Relaxed structures from a DFT study of interstitial H near the interface of HfO2/SiO2 on Si0.75Ge0.25(001) strained to Si

They can include metastable forms and reference structures, such as a clean host or a free molecule. Learned potentials proposed many of the starting structures, and made any amorphous part.

A periodic cell (Ge44H9Hf66O260Si200, net moment 1 μB), relaxed in HSE06:
579
Lattice="10.8885 10.8885 0 -10.8885 10.8885 0 1.0626 -0.3853 38.1647" pbc="T T T"
O -2.595 8.145 0.148
O 2.846 13.633 0.096
O -8.06 13.668 0.105
Si -1.423 9.27 0.213
Si 4.047 14.73 0.239
Si -6.849 14.754 0.236
O -2.552 19.016 0.154
Si -1.395 20.155 0.21
Si 1.997 7.065 0.299
Si 4.072 9.388 0.291
Si 1.596 12.622 0.339
Si 2.064 17.944 0.305
Si 1.563 1.785 0.363
Si -3.716 7.007 0.404
Si -3.67 17.872 0.412
Si -1.783 3.586 0.5
Si -3.391 12.685 0.503
Si 7.495 12.683 0.505
Si -1.747 14.446 0.501
Si 0.24 8.139 1.508
Ge -8.067 10.957 1.515
Si 0.285 19.029 1.489
Si 3.063 5.51 1.647
Ge 5.596 8.184 1.637
Ge 2.826 10.936 1.558
Si 8.521 10.935 1.642
Si -5.21 13.669 1.615
Si 5.675 13.65 1.63
Ge -2.616 5.405 1.748
Ge -5.318 8.159 1.696
Si -2.388 10.931 1.651
Ge -2.573 16.272 1.74
Si 3.065 16.363 1.66
Ge 0.032 2.802 1.78
Ge 0.064 13.632 1.774
Si -6.578 12.242 2.913
Si 4.295 12.25 2.948
Si -1.05 17.671 2.943
Ge 1.552 4.223 3.009
Si -1.083 6.786 2.958
Si -9.345 9.521 2.955
Si 1.513 9.519 2.978
Ge -3.877 9.607 2.987
Ge 7.024 9.614 2.977
Ge 1.549 15.084 3.012
Si -3.983 4.089 3.147
Si -6.564 6.769 3.137
Si 4.338 6.806 3.11
Si -3.971 14.984 3.138
Si -1.119 1.297 3.174
Si -1.127 12.171 3.18
Ge -7.951 13.606 4.336
Ge -2.467 19.038 4.333
Si -2.544 2.71 4.429
Si 0.19 5.51 4.446
Ge -2.478 8.147 4.36
Si -7.976 8.193 4.372
Si 2.91 8.198 4.371
Si -5.277 10.93 4.381
Si 5.614 10.925 4.383
Si -2.544 13.601 4.427
Ge 2.933 13.61 4.366
Si 0.198 16.392 4.441
Si -5.243 5.451 4.543
Si -10.614 10.842 4.455
Si 0.255 10.838 4.478
Si -5.238 16.361 4.515
Si -1.16 4.093 5.781
Si 4.258 4.095 5.769
Si -3.849 6.823 5.829
Si 7.049 6.828 5.815
Si 1.562 6.856 5.753
Si -6.605 9.544 5.766
Si -1.144 9.514 5.782
Si 4.283 9.544 5.769
Si 1.586 12.247 5.809
Si -9.295 12.253 5.796
Si -3.916 12.258 5.752
Si 6.974 12.254 5.754
Si -1.159 14.982 5.779
Si 4.253 14.975 5.8
Si 1.564 17.741 5.753
Si -1.134 20.405 5.757
Ge 2.903 5.472 7.149
Ge -2.536 10.889 7.133
Ge 8.363 10.884 7.124
Ge -5.279 13.607 7.144
Si 0.211 2.729 7.153
Si -2.483 5.466 7.178
Ge 0.184 8.147 7.18
Si -5.233 8.193 7.165
Si 5.661 8.191 7.159
Si -7.924 10.927 7.165
Si 2.964 10.924 7.171
Si 0.207 13.619 7.159
Ge 5.612 13.595 7.157
Si -2.483 16.357 7.172
Ge 2.901 16.365 7.161
Ge 0.181 19.036 7.17
Si -1.15 1.364 8.514
Ge -3.894 4.116 8.546
Si 1.541 4.101 8.541
Si -6.572 6.814 8.537
Si 4.319 6.81 8.528
Ge -9.322 9.567 8.542
Si -1.154 12.255 8.518
Ge -3.895 15.008 8.541
Si 1.537 14.991 8.547
Si -1.166 6.794 8.599
Si -3.883 9.534 8.558
Si 7.011 9.533 8.552
Ge 1.569 9.567 8.551
Si 4.29 12.249 8.592
Si -6.598 12.256 8.582
Si -1.167 17.685 8.595
Si 2.944 2.79 9.896
Si 0.207 5.441 9.947
Si -5.264 5.468 9.944
Si 5.625 5.468 9.942
Si -2.531 8.182 9.939
Ge 2.968 8.165 9.95
Si 8.358 8.181 9.938
Si -5.201 10.914 9.932
Si 0.142 10.892 9.91
Si 5.692 10.908 9.933
Si 11.032 10.89 9.907
Ge -2.531 13.583 9.947
Ge 8.361 13.579 9.946
Si 2.943 13.679 9.898
Si 0.204 16.333 9.948
Ge -7.925 8.17 9.951
Si 1.549 1.393 11.124
Si 1.548 12.282 11.126
Si -1.186 4.107 11.279
Si -3.909 6.829 11.277
Si 1.562 6.801 11.323
Si 6.979 6.829 11.275
Si -1.198 9.542 11.346
Si 4.377 9.55 11.283
Si 9.691 9.542 11.345
Si -6.515 9.555 11.282
Si -1.188 14.999 11.28
Si 1.56 17.692 11.323
Si 4.303 4.111 11.351
Si -3.89 12.228 11.394
Si 7 12.225 11.394
Si 4.302 14.999 11.353
Ge 0.169 2.652 12.542
Ge -7.935 10.989 12.499
Ge 2.955 10.987 12.496
Ge 0.167 13.543 12.542
Ge -2.562 5.472 12.68
Si 2.974 5.531 12.702
Ge -5.205 8.187 12.746
Si 0.203 8.176 12.673
Ge 5.685 8.185 12.749
Ge -2.564 16.362 12.681
Si 2.974 16.421 12.702
Si 0.202 19.065 12.674
Si -2.555 10.86 12.796
Si 8.335 10.858 12.797
Si -5.233 13.618 12.756
Si 5.656 13.617 12.755
Ge 1.561 4.071 13.88
Si -9.249 9.589 13.865
Si 1.64 9.588 13.864
Ge 1.56 14.961 13.88
Si -1.154 6.845 14.064
Si -6.608 12.217 14.064
Si -1.124 12.201 14.059
Si 4.281 12.216 14.063
Si 9.766 12.2 14.059
Si -3.911 14.991 14.147
Si 6.978 14.99 14.147
Si -1.155 17.735 14.065
Si -6.656 6.912 14.182
Si 4.233 6.911 14.184
Ge -3.856 9.517 14.345
Ge 7.033 9.516 14.346
Si 2.633 2.495 15.227
Si 0.014 5.205 15.218
Si 2.633 13.384 15.225
Si 0.014 16.095 15.218
Si 0.545 0.171 15.29
Si -2.188 2.963 15.308
Si -7.636 8.77 15.341
Si 3.253 8.77 15.341
Si 0.545 11.059 15.288
Si -2.189 13.852 15.308
Si -5.048 5.754 15.444
Si 5.84 5.754 15.446
Si -5.837 10.419 15.383
Si 5.051 10.419 15.383
Si -2.638 7.823 15.625
Si 8.25 7.823 15.627
O 1.559 1.373 15.727
O 1.559 12.261 15.725
O -1.087 4.097 15.776
O -1.087 14.986 15.776
O -3.824 6.74 15.883
O 7.063 6.741 15.886
H 0.772 5.813 16.331
H 0.771 16.703 16.33
O 3.056 3.288 16.577
O -2.731 13.088 16.647
O 8.159 13.087 16.647
O 3.056 14.175 16.576
O 0.304 10.241 16.693
O 0.304 21.13 16.695
O 2.476 8.651 16.814
H -5.597 10.847 16.791
H 5.291 10.847 16.79
O 2.476 19.539 16.814
O 5.126 5.39 16.865
O 5.127 16.279 16.863
O -1.989 8.063 17.119
O -1.988 18.951 17.12
Si 1.278 9.362 17.667
Si 1.278 20.25 17.669
Si 2.585 3.376 18.118
Si 2.585 14.265 18.117
O -4.422 14.421 18.064
O 6.467 14.421 18.062
O 1.066 3.979 18.232
O -0.846 5.911 18.168
Si -3.031 13.599 18.151
Si 7.858 13.599 18.151
O 1.066 14.868 18.231
O -0.846 16.799 18.169
Si 5.312 4.64 18.273
Si 5.312 15.529 18.272
Si -1.096 7.498 18.358
O 0.333 8.251 18.366
Si -1.096 18.386 18.359
O 0.334 19.139 18.366
O -1.667 3.471 18.63
O -1.667 14.359 18.63
O -8.224 12.792 18.749
O 2.664 12.793 18.749
O 3.822 4.213 18.781
Si -0.389 4.485 18.805
O -8.928 10.264 18.825
O 1.96 10.265 18.824
O 3.822 15.102 18.779
Si -0.389 15.373 18.805
O -3.416 12.376 19.11
O 7.472 12.377 19.11
O -4.949 5.563 19.446
O 5.939 5.564 19.447
Si -8.836 11.639 19.678
Si 2.053 11.639 19.678
O -1.868 7.746 19.79
O -1.868 18.635 19.791
O 0.548 1.251 20.046
O 0.547 12.14 20.046
O -4.233 10.071 20.131
O 6.655 10.072 20.131
O -0.18 4.709 20.378
Si -3.366 11.43 20.404
Si 7.523 11.431 20.405
O -0.179 15.596 20.378
O -1.776 11.135 20.616
O 9.113 11.135 20.615
Si -4.518 5.183 20.962
O -7.975 11.46 21.026
O 2.913 11.46 21.026
Si -4.518 16.071 20.963
Si -0.51 1.02 21.218
O -3.078 4.528 21.247
Si -0.51 11.909 21.218
O -3.078 15.417 21.247
Si -1.699 7.981 21.387
Si -1.699 18.869 21.387
Hf -4.901 8.792 21.454
Hf 5.988 8.792 21.454
O -5.625 15.049 21.595
O 5.264 15.049 21.594
O -4.525 6.654 21.663
O 6.364 6.654 21.663
O 3.235 5.76 21.832
O -0.541 8.94 21.782
O -3.835 12.098 21.789
O 7.054 12.097 21.79
O 3.235 16.648 21.832
O -0.541 19.828 21.783
Hf -1.188 4.455 21.988
O -6.744 8.226 22.043
O 4.145 8.226 22.043
Hf -1.188 15.343 21.987
O -0.866 2.404 22.059
O -0.866 13.293 22.059
O -1.583 6.566 22.23
O -3.048 8.551 22.198
O 7.841 8.551 22.198
O -1.583 17.455 22.23
O 2.841 3.147 22.332
O 1.549 7.706 22.313
O 2.841 14.035 22.331
O 1.549 18.594 22.314
Si 3.874 4.369 22.356
Si 3.874 15.258 22.355
O 0.147 0.274 22.498
Si 3.008 7.189 22.534
O 0.148 11.162 22.497
Si 3.008 18.077 22.534
O -5.482 10.253 22.735
O 5.408 10.253 22.736
Hf -7.764 11.923 22.935
Hf 3.124 11.923 22.935
O 0.377 4.801 23.31
Hf 0.691 9.234 23.294
O 0.377 15.689 23.311
Hf 0.691 20.122 23.295
O -8.301 9.957 23.446
O 2.588 9.957 23.445
Hf -3.323 6.629 23.485
Hf -3.323 17.518 23.486
Hf -4.32 11.734 23.68
Hf 6.569 11.734 23.681
O -6.009 12.821 23.733
O 4.879 12.82 23.732
O 1.575 1.819 23.882
O 1.574 12.707 23.882
O 3.829 4.599 24.01
O -4.43 5.005 23.988
O 3.829 15.487 24.01
O -4.43 15.893 23.988
Hf -0.462 1.541 24.112
O -2.046 4.86 24.106
Hf -0.462 12.429 24.112
O -2.046 15.749 24.107
O 3.339 7.21 24.206
O -5.019 7.603 24.208
O 5.87 7.603 24.209
O -2.493 12.868 24.161
O 8.395 12.868 24.162
O 3.34 18.098 24.206
Hf 1.833 3.828 24.337
Hf -6.452 9.191 24.287
Hf 4.436 9.191 24.287
Hf 1.832 14.717 24.337
O 0.563 7.825 24.823
O 0.563 18.714 24.823
Hf -0.475 6.03 24.889
O -2.173 7.434 24.942
O -0.257 10.609 24.896
O 10.632 10.609 24.897
Hf -0.475 16.918 24.889
O -2.172 18.323 24.943
O -4.677 10.152 25.051
O 6.211 10.152 25.053
Hf 5.031 5.914 25.152
O -7.186 11.217 25.23
O 3.702 11.217 25.23
Hf -3.401 14.492 25.176
Hf 7.487 14.492 25.177
Hf 5.031 16.802 25.152
O 0.106 3.061 25.42
O 0.105 13.949 25.42
O 1.364 5.481 25.616
O 1.365 16.369 25.616
O -4.325 12.562 25.685
O 6.563 12.563 25.685
Hf -6.363 13.073 25.867
Hf 4.526 13.072 25.866
O 2.703 3.004 26.052
O 2.703 13.892 26.052
O -5.315 14.892 26.094
O 5.573 14.892 26.094
Hf 2.146 7.312 26.172
O -7.19 8.77 26.186
O 3.699 8.771 26.186
Hf 2.146 18.201 26.172
O -4.202 6.264 26.491
O 6.688 6.263 26.491
O 3.743 6.022 26.67
O -2.288 9.76 26.68
O 8.601 9.761 26.68
O 3.743 16.91 26.67
O -1.112 5.992 26.765
O -1.112 16.88 26.766
Hf -2.596 7.574 26.942
Hf 8.292 7.574 26.942
Hf -4.069 10.64 26.911
Hf 6.818 10.638 26.913
O 1.449 0.768 27.02
O 1.272 9.116 27.034
Hf -0.369 10.422 26.95
Hf 10.519 10.422 26.951
O 1.449 11.656 27.019
O 1.273 20.004 27.034
O -2.913 3.749 27.072
Hf -7.877 10.466 27.073
Hf 3.011 10.466 27.072
O -2.913 14.636 27.071
O -0.967 1.45 27.204
O -0.968 12.338 27.204
Hf 0.928 2.705 27.32
Hf 0.928 13.594 27.32
O -6.206 11.783 27.509
O 4.683 11.784 27.508
O -4.395 8.822 27.722
O 6.497 8.818 27.722
Hf -4.387 4.914 28.059
Hf -4.387 15.8 28.059
O 1.932 6.894 28.227
O -0.922 7.927 28.181
O 1.932 17.783 28.227
O -0.922 18.816 28.18
O -3.638 12.022 28.342
O 7.252 12.023 28.34
O -0.511 3.907 28.361
O -0.512 14.796 28.361
O 2.232 3.778 28.481
Hf -2.025 13.38 28.54
Hf 8.864 13.381 28.54
O 2.233 14.667 28.48
O -5.989 14.564 28.631
O 4.9 14.566 28.633
Hf 3.37 5.462 28.654
O -2.872 6.168 28.706
Hf 3.37 16.351 28.654
O -2.872 17.056 28.706
Hf -0.94 5.852 28.906
Hf -0.94 16.74 28.906
O -5.681 6.394 29.007
O 5.209 6.391 29.006
O -8.123 9.71 29.035
O 2.763 9.71 29.035
O -0.275 10.321 29.029
O 10.614 10.321 29.031
Hf 0.823 8.503 29.137
Hf 0.824 19.392 29.136
Hf -5.303 12.763 29.363
Hf 5.587 12.765 29.361
O 0.913 1.861 29.522
O 0.913 12.749 29.519
Hf -5.131 8.333 29.55
Hf 5.763 8.328 29.552
O -3.6 14.346 29.57
O 7.289 14.346 29.57
O -5.495 10.482 29.814
O 5.397 10.478 29.808
O -7.169 12.391 30.059
O 3.723 12.39 30.058
O 0.168 6.929 30.272
O 0.168 17.818 30.272
Hf 2.347 2.965 30.363
O -1.63 12.751 30.427
O 9.258 12.751 30.428
Hf 2.348 13.851 30.362
O 2.885 5.098 30.537
O -3.519 8.213 30.532
O 7.374 8.209 30.535
O 2.885 15.987 30.537
Hf -7.292 10.363 30.687
Hf 3.604 10.359 30.682
Hf -0.004 11.366 30.742
Hf 10.885 11.365 30.744
O -1.353 4.639 30.913
O -1.352 15.527 30.916
O 0.893 9.349 31.044
O 0.899 20.238 31.043
O -6.484 8.479 31.058
O 4.408 8.475 31.057
O -5.043 13.375 31.405
O 5.849 13.373 31.405
Hf -2.968 14.12 31.558
Hf 7.922 14.118 31.559
O 1.937 0.836 31.767
O 1.055 3.678 31.825
O 1.939 11.725 31.76
O 1.059 14.564 31.824
Si -0.313 4.486 32.128
Si -3.182 8.401 32.097
Si 7.71 8.401 32.1
Si -0.31 15.372 32.129
O 3.503 3.38 32.223
O -3.822 4.913 32.242
O 3.506 14.267 32.22
O -3.82 15.802 32.246
Hf 0.265 7.855 32.302
Hf 0.269 18.742 32.3
O 2.392 7.204 32.42
O -1.724 7.837 32.354
O -1.016 10.977 32.436
O 9.874 10.976 32.438
O 2.394 18.092 32.422
O -1.72 18.728 32.358
O -3.428 9.943 32.482
O 7.462 9.944 32.482
Hf 2.508 5.178 32.618
Hf 2.513 16.066 32.617
Si -6.067 13.478 32.674
Si 4.824 13.477 32.673
O 0.346 5.802 32.775
O -3.08 12.586 32.792
O 7.81 12.585 32.795
O 0.349 16.689 32.774
O -4.389 7.582 32.91
O 6.505 7.582 32.915
O -7.683 9.832 32.865
O 3.209 9.831 32.858
O -6.647 11.999 33.04
O 4.244 11.998 33.038
O 4.73 5.945 33.107
Hf -6.835 7.946 33.118
Hf 4.051 7.943 33.122
Si -2.483 11.127 33.086
Si 8.407 11.126 33.088
Si 2.737 11.352 33.148
O 4.726 16.832 33.098
O -1.125 3.577 33.235
Si -4.516 5.932 33.247
Si -8.154 11.353 33.158
O -1.118 14.462 33.237
Si 6.378 5.933 33.253
O -5.467 14.186 34.013
O 5.421 14.188 34.013
O 0.289 8.705 34.095
O 0.303 19.588 34.095
O 1.913 0.777 34.474
O 1.915 11.659 34.464
O 2.437 5.194 34.578
O 2.442 16.078 34.58
O -3.709 5.838 34.66
O -2.632 10.944 34.708
O 8.261 10.942 34.71
O -3.699 16.725 34.664
Si -0.914 3.421 34.894
Si -0.908 14.305 34.895
O 3.413 7.602 34.977
O 3.427 18.487 34.981
O 0.613 2.878 35.234
O 0.617 13.755 35.239
O -1.273 4.895 35.436
O -1.632 7.45 35.407
O -2.097 13.374 35.425
O 8.791 13.372 35.427
O -1.26 15.78 35.438
O -1.618 18.335 35.408
O 3.479 2.519 35.497
Si -0.138 8.123 35.528
O 3.481 13.404 35.494
Si -5.786 13.665 35.54
Si 5.105 13.661 35.539
Si -0.125 19.008 35.527
Si 1.946 1.949 35.604
Si -2.412 6.05 35.623
Si 2.438 6.441 35.6
Si 1.951 12.826 35.598
Si -2.399 16.935 35.625
Si 2.45 17.326 35.6
Si -3.087 12.115 35.721
Si 7.801 12.113 35.719
O -4.698 12.442 35.672
O 6.191 12.437 35.661
O 0.932 6.968 35.88
O 0.946 17.855 35.886
H -6.948 9.891 36.638
O -0.083 9.189 36.782
O 5.439 14.644 36.799
O -5.454 14.655 36.794
O -0.069 20.079 36.778
O 1.843 1.275 37.069
O 2.839 5.87 37.07
O -3.035 5.986 37.119
O 1.864 12.125 37.053
O 2.873 16.771 37.069
O -3.017 16.873 37.123
H 5.779 9.581 37.248
O -2.773 11.654 37.225
O 8.106 11.654 37.227
H -0.216 3.632 37.349
H -0.189 14.498 37.348
H -4.759 9.428 37.483
Si -6.203 9.353 37.809
O 4.019 7.91 37.984
O -6.667 7.81 38.063
